Relaxed structures from a DFT study of these cases:
- an inhibitor layer of butyl(dimethylamino)dimethylsilane (bound by SiMe2(nBu)(NMe2) → SiC8H20N* + ½ H2) on bare Mo(110)
- a full inhibitor layer of butyl(dimethylamino)dimethylsilane (bound by SiMe2(nBu)(NMe2) → SiC8H20N* + ½ H2) on bare Mo(110)

They can include metastable forms and reference structures, such as a clean host or a free molecule. Learned potentials proposed many of the starting structures, and made any amorphous part.

A slab (C16H40Mo88N2Si2), relaxed in r2SCAN+rVV10 with the first 44 atoms held:
148
Lattice="12.9631 0 0 -6.1003 11.8623 0 0 0 27.5" pbc="T T F"
Mo 6.482 0 6
Mo 9.15 0.539 6
Mo 11.819 1.078 6
Mo 1.525 1.618 6
Mo 4.194 2.157 6
Mo 6.863 2.696 6
Mo 9.532 3.235 6
Mo -0.762 3.774 6
Mo 1.906 4.314 6
Mo 4.575 4.853 6
Mo 7.244 5.392 6
Mo -3.05 5.931 6
Mo -0.381 6.47 6
Mo 2.288 7.01 6
Mo 4.957 7.549 6
Mo 7.625 8.088 6
Mo -2.669 8.627 6
Mo 0 9.166 6
Mo 2.669 9.706 6
Mo 5.338 10.245 6
Mo -4.957 10.784 6
Mo -2.288 11.323 6
Mo 0 0 8.223
Mo 2.669 0.539 8.223
Mo 5.338 1.078 8.223
Mo 8.007 1.618 8.223
Mo 10.676 2.157 8.223
Mo 0.381 2.696 8.223
Mo 3.05 3.235 8.223
Mo 5.719 3.774 8.223
Mo 8.388 4.314 8.223
Mo -1.906 4.853 8.223
Mo 0.763 5.392 8.223
Mo 3.431 5.931 8.223
Mo 6.1 6.47 8.223
Mo 8.769 7.01 8.223
Mo -1.525 7.549 8.223
Mo 1.144 8.088 8.223
Mo 3.813 8.627 8.223
Mo 6.482 9.166 8.223
Mo -3.813 9.706 8.223
Mo -1.144 10.245 8.223
Mo 1.525 10.784 8.223
Mo 4.194 11.323 8.223
Mo 9.17 0.55 10.465
Mo 11.828 1.081 10.468
Mo 1.524 1.618 10.466
Mo 4.198 2.157 10.463
Mo 6.871 2.693 10.458
Mo 9.532 3.228 10.454
Mo -0.782 3.775 10.461
Mo 1.9 4.318 10.459
Mo 4.575 4.858 10.453
Mo 7.245 5.386 10.456
Mo -3.044 5.929 10.461
Mo -0.362 6.472 10.462
Mo 2.287 7.016 10.451
Mo 4.95 7.551 10.457
Mo 7.62 8.086 10.462
Mo -2.666 8.628 10.47
Mo -0.01 9.165 10.469
Mo 2.648 9.695 10.462
Mo 5.342 10.246 10.455
Mo -4.959 10.775 10.466
Mo -2.284 11.333 10.46
Mo 0.374 11.859 10.455
Mo 12.946 0.019 12.637
Mo 2.677 0.561 12.603
Mo 5.314 1.078 12.595
Mo 7.997 1.612 12.586
Mo 0.452 2.684 12.588
Mo 3.106 3.278 12.594
Mo 5.727 3.775 12.606
Mo 8.369 4.322 12.583
Mo -1.919 4.857 12.585
Mo 0.777 5.387 12.585
Mo 3.457 5.917 12.581
Mo 6.096 6.466 12.601
Mo 8.717 6.966 12.599
Mo -1.593 7.567 12.594
Mo 3.813 8.63 12.576
Mo 6.493 9.167 12.615
Mo -3.823 9.687 12.584
Mo 1.501 10.789 12.577
Mo 4.213 11.319 12.575
Mo 10.665 2.138 12.719
Mo 1.165 8.102 12.715
Mo -1.122 10.226 12.655
C 0.627 1.153 14.481
C -1.705 9.066 14.512
H 0.804 2.279 14.582
H -1.939 7.951 14.599
H 6.549 9.823 14.89
H 1.552 0.771 14.959
H -2.608 9.489 14.992
N 10.869 2.187 15.122
H 10.513 4.274 15.112
H 1.456 5.956 15.082
N 1.032 8.031 15.115
H -0.734 3.822 15.249
H -0.273 6.357 15.235
H 4.437 11.026 15.15
H 1.084 11.232 15.174
H 4.789 0.095 15.377
H 9.177 0.921 15.39
H 8.838 2.655 15.45
H 3.097 7.664 15.375
H 2.653 9.379 15.38
C 0.733 6.646 15.547
H 6.565 1.774 15.624
C -1.744 3.558 15.565
Si 12.145 0.991 15.664
C 9.556 1.881 15.741
C 2.344 8.386 15.709
Si -0.263 9.18 15.695
H 4.203 2.523 15.895
H 8.336 8.331 15.867
C 6.117 9.935 15.907
C 5.221 11.174 15.913
C 0.456 10.885 16.01
H 5.507 9.038 16.067
C 5.454 0.06 16.256
C 5.987 1.465 16.507
H 0.822 6.539 16.636
H -4.969 10.727 16.599
H -1.825 3.656 16.656
H 9.626 1.87 16.839
C 4.878 2.477 16.756
H 2.3 8.36 16.809
H 5.277 3.482 16.909
C 8.01 8.591 16.879
C 7.29 9.933 16.878
H 1.115 10.826 16.887
H 4.686 11.233 16.872
H -1.278 11.615 17.099
H 7.345 7.792 17.217
H 0.294 2.505 17.328
H -1.374 7.623 17.326
H 6.689 1.446 17.351
C -0.249 1.559 17.368
C -0.826 8.565 17.384
H -4.076 8.601 17.529
H 4.288 2.207 17.637
H 0.428 0.812 17.786
H -1.501 9.307 17.819
H 6.937 10.173 17.889
H 11.884 1.672 18.071
H 0.005 8.435 18.084
